Relaxed point defects in Zn2SnSiP4 (I-4)

Each is one defect in a periodic cell, named by the atoms that it adds and removes. Nearby atoms may have rearranged, and its site needn't be the most stable one. Unless it was free, the lattice is the bulk crystal's, which may come from another functional.

Ga in place of one Si atom (GaP64Si15Sn16Zn32, charge -1), relaxed in r2SCAN:
128
Lattice="0 -11.0239 -10.8998 -11.0239 0 -10.8998 11.0239 0 -10.8998" pbc="T T T"
Zn 0.004 -8.266 -29.96
P 1.499 -9.644 -28.694
Sn -5.501 -11.021 -27.249
Sn -0.033 -11.014 -27.245
Sn 5.51 -11.018 -27.237
P -1.444 -9.562 -25.835
P 4.116 -9.519 -25.801
P 1.449 -6.97 -25.836
Zn 2.756 -11.02 -24.5
Si -5.497 -8.27 -24.527
Ga 0.004 -8.267 -24.528
Si 5.503 -8.264 -24.526
Zn -2.749 -5.516 -24.5
Si 0.002 -2.767 -24.525
P 6.77 -9.647 -23.255
P 1.301 -9.704 -23.212
P -4.241 -9.645 -23.247
P 4.247 -6.887 -23.247
P -1.294 -6.833 -23.212
P 1.261 -4.146 -23.247
Zn -5.504 -11.016 -21.805
Zn 5.508 -11.022 -21.801
Sn -8.262 -8.264 -21.797
Sn 2.752 -8.298 -21.798
Sn 8.266 -8.268 -21.794
Sn -2.748 -8.235 -21.798
Zn -5.502 -5.512 -21.803
Zn -0.021 -5.508 -21.788
Sn -2.753 -2.764 -21.797
P -1.368 -9.764 -20.354
P 1.375 -6.769 -20.352
P -6.877 -9.766 -20.345
P 4.156 -9.765 -20.331
P 9.66 -9.765 -20.348
P -4.151 -6.768 -20.331
P 6.881 -6.764 -20.342
P 4.148 -4.251 -20.345
P -1.367 -4.243 -20.327
P 1.372 -1.258 -20.345
Si -8.271 -11.018 -19.071
Si -2.751 -11.017 -19.08
Zn -5.506 -8.269 -19.071
Zn 0.004 -8.268 -19.078
Zn 5.511 -8.265 -19.069
Si -2.758 -5.51 -19.072
Si 2.757 -5.517 -19.08
Zn -5.508 -2.756 -19.069
Zn 0.004 -2.754 -19.067
Zn 5.516 -2.754 -19.066
P -4.014 -9.644 -17.801
P 1.502 -9.641 -17.8
P 7.003 -9.644 -17.825
P -6.996 -6.89 -17.826
P -1.493 -6.895 -17.802
P 4.02 -6.89 -17.8
P 9.534 -6.888 -17.796
P -4.012 -4.128 -17.795
P 1.505 -4.128 -17.804
P 7.014 -4.129 -17.801
P -1.495 -1.391 -17.819
P 4.018 -1.379 -17.802
Zn -2.756 -8.266 -16.352
Zn 2.762 -8.267 -16.351
Zn 8.267 -8.29 -16.37
Zn -8.26 -8.241 -16.369
Zn -2.75 -2.75 -16.353
Sn -10.986 -5.518 -16.344
Sn -5.518 -5.512 -16.349
Sn 0.001 -5.507 -16.349
Sn 5.52 -5.514 -16.338
Zn 2.753 -2.748 -16.349
P -1.386 -9.525 -14.896
P 4.129 -9.526 -14.895
P -4.125 -7.009 -14.896
P 1.391 -7.007 -14.897
P 6.913 -7.014 -14.904
P -6.896 -4.005 -14.896
P -1.385 -4.01 -14.894
P 4.127 -4.005 -14.898
P 9.644 -4.023 -14.901
P -4.121 -1.501 -14.895
P 1.386 -1.486 -14.903
P 6.903 -1.502 -14.897
Si 0.003 -8.267 -13.626
Zn -8.265 -5.509 -13.639
Zn -2.757 -5.509 -13.619
Zn 2.761 -5.507 -13.619
Si -5.509 -2.754 -13.634
Si 5.515 -2.754 -13.617
Si 0.004 -2.743 -13.627
Zn -8.262 -0.004 -13.618
Zn -2.754 0.001 -13.639
Zn 8.268 -0.002 -13.617
P 1.263 -9.651 -12.353
P -1.257 -6.885 -12.352
P 4.261 -6.886 -12.357
P -4.256 -4.136 -12.352
P 1.261 -4.132 -12.355
P 6.772 -4.138 -12.36
P 4.26 -1.374 -12.357
P 9.769 -1.377 -12.354
P -6.762 -1.375 -12.35
P -1.253 -1.365 -12.347
Zn -5.514 -5.516 -10.904
Zn 0.003 -5.505 -10.903
Sn -8.269 -2.758 -10.902
Sn -2.75 -2.751 -10.904
Sn 2.757 -2.745 -10.897
Zn -11.022 -0.003 -10.901
Zn 0.027 -0.002 -10.888
P 4.151 -4.249 -9.457
P 6.879 -1.26 -9.456
P 1.37 -6.766 -9.45
P -1.368 -4.25 -9.448
P -4.141 -1.256 -9.447
P 1.372 -1.266 -9.425
Si -2.747 -5.514 -8.171
Si 2.762 -5.503 -8.184
Zn 0 -2.757 -8.168
Si 2.765 -0.001 -8.171
Si 8.268 -0.007 -8.183
P 1.501 -4.119 -6.92
P -1.498 -1.382 -6.905
P 4.021 -1.383 -6.896
Zn 2.756 -2.759 -5.455
Zn -2.746 -2.76 -5.447
Sn 0.004 -0.003 -5.448
P 1.39 -1.501 -3.995

Ga in place of one Si atom (GaP64Si15Sn16Zn32, charge +1), relaxed in r2SCAN:
128
Lattice="0 -11.0239 -10.8998 -11.0239 0 -10.8998 11.0239 0 -10.8998" pbc="T T T"
P 1.496 -9.639 -28.715
Sn -0.022 -11.018 -27.252
Sn -5.505 -11.02 -27.241
Sn 5.509 -11.021 -27.243
P -1.447 -9.555 -25.856
P 1.448 -6.972 -25.855
P 4.114 -9.518 -25.81
Zn -2.753 -11.019 -24.537
Zn 8.269 -11.022 -24.518
Si -5.502 -8.265 -24.528
Ga 0.001 -8.264 -24.507
Zn -2.759 -5.507 -24.505
P -4.234 -9.641 -23.257
P 6.769 -9.649 -23.261
P 4.24 -6.888 -23.257
P 1.259 -4.148 -23.259
P 1.309 -9.708 -23.216
P -1.306 -6.823 -23.215
Zn -5.506 -11.016 -21.812
Zn 5.51 -11.022 -21.806
Sn 2.758 -8.295 -21.783
Sn 8.266 -8.266 -21.797
Sn -2.755 -8.234 -21.782
Zn -0.018 -5.5 -21.782
Sn -2.757 -2.757 -21.795
Sn 2.754 -2.759 -21.796
P -6.873 -9.764 -20.359
P -1.365 -9.761 -20.356
P 9.661 -9.768 -20.358
P 1.368 -6.769 -20.356
P 6.874 -6.765 -20.357
P 4.15 -4.255 -20.356
P 1.365 -1.254 -20.357
P 4.161 -9.77 -20.337
P -4.158 -6.759 -20.338
P -1.37 -4.242 -20.334
Si -8.267 -11.019 -19.081
Si -2.754 -11.019 -19.078
Zn -5.509 -8.27 -19.075
Zn 0.002 -8.265 -19.071
Zn 5.511 -8.26 -19.073
Si -2.76 -5.506 -19.067
Si 2.756 -5.511 -19.078
Zn -5.51 -2.754 -19.07
Zn 0.006 -2.75 -19.071
P -4.017 -9.64 -17.809
P 1.497 -9.639 -17.804
P 6.995 -9.642 -17.83
P -6.991 -6.888 -17.83
P -1.492 -6.891 -17.805
P 4.019 -6.89 -17.807
P 9.532 -6.889 -17.815
P -4.021 -4.123 -17.8
P 1.496 -4.127 -17.81
P 7.009 -4.124 -17.815
P -1.494 -1.392 -17.826
P 4.019 -1.381 -17.815
Zn -2.757 -8.266 -16.356
Zn 2.76 -8.265 -16.354
Zn 8.26 -8.28 -16.377
Zn -8.258 -8.248 -16.376
Sn -11.001 -5.508 -16.352
Zn -2.751 -2.749 -16.358
Zn 2.755 -2.748 -16.356
Sn 0 -11.022 -16.34
Sn -5.518 -5.508 -16.341
Sn 0.001 -5.505 -16.341
Sn 5.516 -5.505 -16.342
P -1.392 -9.521 -14.901
P 4.125 -9.521 -14.902
P -4.123 -7.01 -14.905
P 1.394 -7.008 -14.903
P 6.911 -7.01 -14.911
P -6.904 -4.003 -14.902
P -1.391 -4.005 -14.901
P 4.117 -4.008 -14.904
P 9.634 -4.018 -14.91
P -4.119 -1.503 -14.904
P 1.392 -1.488 -14.912
P 6.909 -1.494 -14.906
Zn 2.757 -11.022 -13.625
Si -5.519 -8.265 -13.628
Si 0.001 -8.264 -13.628
Zn -8.269 -5.512 -13.633
Zn -2.756 -5.51 -13.625
Zn 2.757 -5.507 -13.62
Si -5.511 -2.753 -13.622
Si 5.514 -2.752 -13.63
Si 11.023 -2.763 -13.63
Si 0.005 -2.743 -13.63
Zn 2.762 0 -13.606
P 1.264 -9.648 -12.361
P -1.262 -6.882 -12.361
P 4.257 -6.88 -12.363
P -4.247 -4.136 -12.36
P 1.264 -4.128 -12.361
P 6.768 -4.133 -12.366
P -6.775 -1.37 -12.359
P -1.255 -1.358 -12.361
P 4.259 -1.372 -12.366
P 9.764 -1.377 -12.361
Sn 2.759 -8.262 -10.898
Zn -5.515 -5.512 -10.91
Zn 0.003 -5.506 -10.912
Zn 5.517 -5.508 -10.908
Sn -2.753 -2.745 -10.898
Sn 2.759 -2.746 -10.895
Zn 0.021 -0.006 -10.883
P 1.365 -6.761 -9.457
P -1.364 -4.25 -9.46
P 4.154 -4.247 -9.46
P -4.148 -1.25 -9.457
P 6.873 -1.259 -9.459
P 1.372 -1.264 -9.432
Zn 0.001 -8.265 -8.174
Si -2.754 -5.509 -8.182
Si 2.76 -5.503 -8.186
Zn -5.51 -2.753 -8.173
Zn -0.006 -2.757 -8.171
Si 2.763 0.001 -8.167
Si 8.267 -0.004 -8.185
P 1.498 -4.114 -6.927
P -1.494 -1.379 -6.908
P 4.024 -1.383 -6.901
Zn -2.753 -2.757 -5.454
Zn 2.754 -2.757 -5.458
P 1.394 -1.501 -4.003
Zn 0.001 0.001 -0.012

Ga in place of one Si atom (GaP64Si15Sn16Zn32, atomic moments summing to 0.6 μB), relaxed in r2SCAN:
128
Lattice="0 -11.0239 -10.8998 -11.0239 0 -10.8998 11.0239 0 -10.8998" pbc="T T T"
Zn 0.002 -8.265 -29.967
P 1.496 -9.64 -28.703
Sn -5.504 -11.018 -27.245
Sn -0.031 -11.014 -27.244
Sn 5.51 -11.018 -27.238
P -1.442 -9.554 -25.848
P 4.114 -9.519 -25.806
P 1.442 -6.976 -25.849
Zn -2.752 -11.018 -24.542
Si -5.498 -8.266 -24.527
Ga 0.001 -8.266 -24.514
Si 5.501 -8.265 -24.526
Zn -2.756 -5.512 -24.505
Si -0.001 -2.765 -24.525
P -4.238 -9.645 -23.253
P 6.77 -9.649 -23.259
P 4.24 -6.885 -23.254
P 1.26 -4.15 -23.254
P 1.306 -9.704 -23.222
P -1.303 -6.829 -23.22
Zn -5.505 -11.014 -21.805
Zn 5.507 -11.02 -21.805
Sn 2.751 -8.298 -21.789
Sn 8.266 -8.266 -21.796
Sn -2.751 -8.233 -21.789
Zn -0.023 -5.508 -21.789
Zn 5.507 -5.515 -21.805
Sn -2.755 -2.762 -21.798
Sn 2.754 -2.759 -21.798
P -6.878 -9.764 -20.351
P -1.367 -9.763 -20.358
P 9.659 -9.764 -20.353
P 1.371 -6.768 -20.356
P 1.369 -1.257 -20.351
P 4.156 -9.768 -20.333
P -4.155 -6.762 -20.332
P 6.878 -6.764 -20.348
P 4.148 -4.252 -20.348
P -1.37 -4.244 -20.332
Si -8.271 -11.019 -19.074
Si -2.751 -11.016 -19.078
Zn -5.508 -8.269 -19.075
Zn 0.003 -8.267 -19.078
Zn 5.509 -8.263 -19.073
Si -2.76 -5.507 -19.067
Si 2.755 -5.515 -19.078
Zn 0.004 -2.753 -19.072
P -4.016 -9.639 -17.807
P 1.499 -9.638 -17.802
P 6.998 -9.641 -17.83
P -6.994 -6.891 -17.831
P -1.494 -6.896 -17.804
P 4.019 -6.892 -17.805
P 9.532 -6.89 -17.805
P -4.018 -4.121 -17.797
P 1.501 -4.124 -17.808
P 7.011 -4.125 -17.805
P -1.494 -1.394 -17.824
P 4.018 -1.38 -17.807
Zn -2.758 -8.266 -16.353
Zn 2.761 -8.264 -16.351
Zn 8.263 -8.285 -16.375
Zn -8.259 -8.245 -16.373
Zn -2.75 -2.748 -16.355
Zn 2.752 -2.746 -16.351
Sn -10.993 -5.516 -16.344
Sn -5.519 -5.512 -16.346
Sn 0.001 -5.506 -16.348
Sn 5.516 -5.511 -16.339
P -1.389 -9.523 -14.899
P 4.127 -9.522 -14.897
P -4.126 -7.01 -14.899
P 1.391 -7.006 -14.899
P 6.912 -7.013 -14.91
P -6.9 -4.003 -14.899
P -1.387 -4.007 -14.898
P 4.125 -4.002 -14.902
P 9.641 -4.022 -14.905
P -4.122 -1.502 -14.898
P 1.386 -1.485 -14.908
P 6.902 -1.502 -14.901
Si 0.001 -8.265 -13.627
Zn -8.271 -5.514 -13.642
Zn -2.756 -5.51 -13.625
Zn 2.761 -5.505 -13.623
Si -5.511 -2.754 -13.625
Si 5.513 -2.753 -13.617
Si 0.004 -2.742 -13.628
Zn -8.265 0 -13.623
Zn 2.759 0.001 -13.605
Zn 8.266 -0.002 -13.622
P 1.262 -9.651 -12.358
P -1.259 -6.881 -12.357
P 4.258 -6.882 -12.361
P -4.253 -4.14 -12.356
P 1.262 -4.133 -12.36
P 6.77 -4.138 -12.363
P -6.768 -1.37 -12.354
P -1.255 -1.358 -12.356
P 4.258 -1.371 -12.36
P 9.766 -1.374 -12.358
Sn 2.76 -8.262 -10.899
Zn 0.002 -5.504 -10.907
Zn 5.519 -5.511 -10.906
Sn -2.753 -2.748 -10.902
Sn 2.755 -2.745 -10.898
Zn 0.026 0 -10.891
P 1.367 -6.764 -9.455
P -1.368 -4.248 -9.454
P 4.15 -4.25 -9.46
P -4.143 -1.253 -9.45
P 6.877 -1.256 -9.459
P 1.371 -1.262 -9.43
Si -2.751 -5.51 -8.174
Si 2.758 -5.503 -8.184
Zn -5.509 -2.753 -8.169
Zn -0.003 -2.755 -8.172
Zn 5.514 -2.755 -8.175
Si 2.763 -0.001 -8.166
Si 8.269 -0.004 -8.184
P 1.497 -4.114 -6.924
P -1.497 -1.383 -6.909
P 4.023 -1.387 -6.898
Zn 2.752 -2.758 -5.456
Zn -2.748 -2.759 -5.449
Sn 0.001 -0.001 -5.446
P 1.389 -1.5 -3.998
Zn 0 -0.001 -0.006
